Relaxed structures: Fm-3m KBr(100) on C2/m SrBi2O4(100)

6 cells of KBr(100) on 5 of SrBi2O4(100), with [01-3] along [02-1]; the film is strained by +4.8% and −2.8% in the plane and +0.1% along its normal. The learned potential PET-MAD placed the film on the substrate, for up to three pairs of terminations. DFT then relaxed up to 6 Å on each side of the interface, with the rest of the substrate held and the rest of the film rigid, and the same atoms of each slab alone.

The interface (40 Bi, 36 Br, 36 K, 80 O and 20 Sr atoms), relaxed in r2SCAN+rVV10:
212
Lattice="-8.6748 6.0357 0 -4.3374 -12.0713 0 0 0 50.4" pbc="T T F"
Bi -6.506 -8.97 7.247
Bi -10.843 -2.934 7.247
Bi -6.506 -2.934 7.247
Bi -2.168 -2.934 7.247
Bi -6.506 3.102 7.247
O -8.672 -8.337 7.544
O -4.334 -8.337 7.544
O -8.672 -2.301 7.544
O -4.334 -2.301 7.544
O -8.672 3.734 7.544
O -10.841 -6.861 7.591
O -6.504 -6.861 7.591
O -10.841 -0.825 7.591
O -6.504 -0.825 7.591
O -2.167 -0.825 7.591
Bi -8.675 -6.177 7.672
Bi -4.338 -6.177 7.672
Bi -8.675 -0.142 7.672
Bi -4.338 -0.142 7.672
Bi -8.675 5.894 7.672
O -6.504 -9.689 9.141
O -10.841 -3.653 9.141
O -6.504 -3.653 9.141
O -2.166 -3.653 9.141
O -6.504 2.383 9.141
O -8.674 -6.228 9.685
O -4.337 -6.228 9.685
O -8.674 -0.193 9.685
O -4.337 -0.193 9.685
O -8.674 5.843 9.685
Sr -8.674 -8.643 10.305
Sr -4.336 -8.643 10.305
Sr -8.674 -2.608 10.305
Sr -4.336 -2.608 10.305
Sr -8.674 3.428 10.305
Sr -10.842 -5.479 10.827
Sr -6.505 -5.479 10.827
Sr -2.167 -5.479 10.827
Sr -6.505 0.557 10.827
Sr -2.167 0.557 10.827
O -6.506 -7.883 11.455
O -10.844 -1.847 11.455
O -6.506 -1.847 11.455
O -2.169 -1.847 11.455
O -6.506 4.189 11.455
O -4.337 -10.474 11.995
O -8.675 -4.438 11.995
O -4.337 -4.438 11.995
O -8.675 1.597 11.995
O -4.337 1.597 11.995
Bi -6.506 -7.959 13.47
Bi -10.844 -1.923 13.47
Bi -6.506 -1.923 13.47
Bi -2.169 -1.923 13.47
Bi -6.506 4.112 13.47
O -8.675 -7.274 13.616
O -4.337 -7.274 13.616
O -10.844 -5.791 13.622
O -6.506 -5.791 13.622
O -2.169 -5.791 13.622
O -8.675 -1.239 13.616
O -4.337 -1.239 13.616
O -6.506 0.244 13.622
O -2.169 0.244 13.622
O -8.675 4.797 13.616
Bi -4.337 -11.18 13.909
Bi -8.675 -5.145 13.909
Bi -4.337 -5.145 13.909
Bi -8.675 0.891 13.909
Bi -4.337 0.891 13.909
Bi -8.675 -8.285 16.798
Bi -4.337 -8.285 16.798
Bi -8.675 -2.25 16.798
Bi -4.337 -2.25 16.798
Bi -8.675 3.786 16.798
O -6.506 -7.639 17.084
O -8.675 -6.155 17.09
O -4.337 -6.155 17.09
O -10.844 -1.603 17.084
O -6.506 -1.603 17.084
O -2.169 -1.603 17.084
O -8.675 -0.12 17.09
O -4.337 -0.12 17.09
O -6.506 4.433 17.084
O -8.675 5.916 17.09
Bi -10.844 -5.471 17.237
Bi -6.506 -5.471 17.237
Bi -2.169 -5.471 17.237
Bi -6.506 0.565 17.237
Bi -2.169 0.565 17.237
O -8.675 -8.992 18.712
O -4.337 -8.992 18.712
O -8.675 -2.956 18.712
O -4.337 -2.956 18.712
O -8.675 3.08 18.712
O -2.175 -5.551 19.243
O -10.847 -5.536 19.242
O -6.497 -5.535 19.249
O -6.506 0.484 19.247
O -2.169 0.483 19.247
Sr -10.841 -1.939 19.849
Sr -6.503 -7.927 19.907
Sr -6.522 -1.922 19.881
Sr -2.174 -1.923 19.883
Sr -6.492 4.127 19.859
Sr -4.337 -10.82 20.398
Sr -8.675 -4.78 20.402
Sr -4.326 -4.796 20.414
Sr -8.686 1.242 20.394
Sr -4.336 1.232 20.393
O -8.698 -7.153 21.045
O -8.731 -1.163 21.028
O -4.36 -1.194 21.024
O -8.654 4.861 20.994
O -4.261 -7.218 21.053
O -6.525 -9.76 21.567
O -10.786 -3.781 21.558
O -2.149 -3.784 21.567
O -6.575 -3.733 21.606
O -6.509 2.313 21.558
O -6.498 -6.578 23.035
Bi -8.654 -1.234 23.038
Bi -4.345 -1.206 23.032
O -2.18 -0.532 22.99
Bi -8.681 4.819 22.993
O -4.349 -11.132 23.122
Bi -8.68 -7.279 23.057
Bi -4.345 -7.251 23.069
O -4.308 -5.092 23.098
O -6.512 -0.524 23.08
O -8.689 0.94 23.106
O -4.352 0.953 23.142
O -10.855 -6.587 23.158
Bi -6.522 -10.525 23.442
O -8.666 -5.141 23.428
Bi -6.534 1.58 23.435
Bi -10.861 -4.465 23.471
Bi -6.472 -4.49 23.487
Bi -2.149 -4.453 23.492
O -10.829 -0.574 23.491
K -10.589 -1.122 26.535
Br -5.16 -6.168 26.713
K -8.475 -5.169 26.661
Br -7.305 -2.173 26.721
Br -9.456 -8.231 26.773
K -4.03 -3.181 26.814
Br -2.929 -0.175 26.77
K -8.329 4.882 26.842
K -6.248 -9.168 26.918
Br -11.754 -4.13 26.927
K -6.151 0.792 26.933
Br -9.352 1.856 26.851
K -5.134 -6.178 30.02
Br -8.389 -5.184 29.992
Br -4.063 -3.156 30.038
K -7.346 -2.161 30.016
Br -10.573 -1.136 29.974
Br -6.238 -9.195 30.096
K -9.478 -8.188 30.058
K -11.63 -4.152 30.105
K -2.941 -0.157 30.062
Br -6.195 0.846 30.099
K -9.469 1.858 30.073
Br -8.379 4.885 30.067
K -6.225 -9.195 33.317
Br -9.478 -8.189 33.317
Br -5.14 -6.177 33.317
K -8.393 -5.171 33.317
Br -11.646 -4.165 33.317
K -4.056 -3.159 33.317
Br -7.309 -2.153 33.317
K -10.562 -1.148 33.317
Br -2.971 -0.142 33.317
K -6.224 0.864 33.317
Br -9.478 1.87 33.317
K -8.393 4.888 33.317
Br -6.225 -9.195 36.593
K -9.478 -8.189 36.593
K -5.14 -6.177 36.593
Br -8.393 -5.171 36.593
K -11.646 -4.165 36.593
Br -4.056 -3.159 36.593
K -7.309 -2.153 36.593
Br -10.562 -1.148 36.593
K -2.971 -0.142 36.593
Br -6.224 0.864 36.593
K -9.478 1.87 36.593
Br -8.393 4.888 36.593
K -6.212 -9.189 39.873
Br -9.483 -8.19 39.863
Br -5.146 -6.178 39.863
K -8.38 -5.165 39.873
Br -11.652 -4.166 39.863
K -4.043 -3.154 39.873
Br -7.315 -2.154 39.863
K -10.549 -1.142 39.873
Br -2.977 -0.143 39.863
K -6.212 0.87 39.873
Br -9.483 1.869 39.863
K -8.38 4.894 39.873
Br -6.223 -9.2 43.144
K -9.475 -8.193 43.125
K -5.137 -6.181 43.125
Br -8.391 -5.176 43.144
K -11.644 -4.169 43.125
Br -4.054 -3.165 43.144
K -7.306 -2.157 43.125
Br -10.56 -1.153 43.144
K -2.969 -0.145 43.125
Br -6.223 0.859 43.144
K -9.475 1.867 43.125
Br -8.391 4.883 43.144

The strained slab of Fm-3m KBr(100) alone (36 Br and 36 K atoms), relaxed in r2SCAN+rVV10:
72
Lattice="-8.6748 6.0357 0 -4.3374 -12.0713 0 0 0 30.24" pbc="T T F"
Br -9.492 -8.183 6.929
Br -5.143 -6.17 6.933
Br -11.652 -4.159 6.93
Br -7.307 -2.148 6.936
Br -2.978 -0.129 6.937
Br -9.476 1.871 6.937
K -6.224 -9.189 6.962
K -8.39 -5.166 6.968
K -4.057 -3.146 6.974
K -10.564 -1.145 6.954
K -6.236 0.874 6.958
K -8.401 4.892 6.968
Br -6.232 -9.189 10.216
K -9.475 -8.192 10.201
K -5.136 -6.173 10.202
Br -8.401 -5.167 10.217
K -11.647 -4.164 10.197
Br -4.054 -3.154 10.216
K -7.32 -2.15 10.208
Br -10.558 -1.147 10.213
K -2.977 -0.138 10.211
Br -6.228 0.866 10.218
K -9.474 1.871 10.204
Br -8.396 4.892 10.219
K -6.228 -9.189 13.484
Br -9.481 -8.183 13.484
Br -5.143 -6.171 13.484
K -8.396 -5.165 13.484
Br -11.649 -4.159 13.484
K -4.059 -3.153 13.484
Br -7.312 -2.147 13.484
K -10.565 -1.142 13.484
Br -2.975 -0.136 13.484
K -6.228 0.87 13.484
Br -9.481 1.876 13.484
K -8.396 4.894 13.484
Br -6.228 -9.189 16.76
K -9.481 -8.183 16.76
K -5.143 -6.171 16.76
Br -8.396 -5.165 16.76
K -11.649 -4.159 16.76
Br -4.059 -3.153 16.76
K -7.312 -2.147 16.76
Br -10.565 -1.142 16.76
K -2.975 -0.136 16.76
Br -6.228 0.87 16.76
K -9.481 1.876 16.76
Br -8.396 4.894 16.76
K -6.215 -9.183 20.041
Br -9.486 -8.184 20.031
Br -5.149 -6.172 20.031
K -8.383 -5.159 20.041
Br -11.655 -4.16 20.031
K -4.046 -3.148 20.041
Br -7.318 -2.148 20.031
K -10.552 -1.136 20.041
Br -2.98 -0.136 20.031
K -6.215 0.876 20.041
Br -9.486 1.875 20.031
K -8.383 4.9 20.041
Br -6.226 -9.194 23.311
K -9.478 -8.187 23.292
K -5.14 -6.175 23.292
Br -8.394 -5.17 23.311
K -11.646 -4.163 23.292
Br -4.057 -3.159 23.311
K -7.309 -2.151 23.292
Br -10.563 -1.147 23.311
K -2.972 -0.139 23.292
Br -6.226 0.865 23.311
K -9.478 1.873 23.292
Br -8.394 4.889 23.311
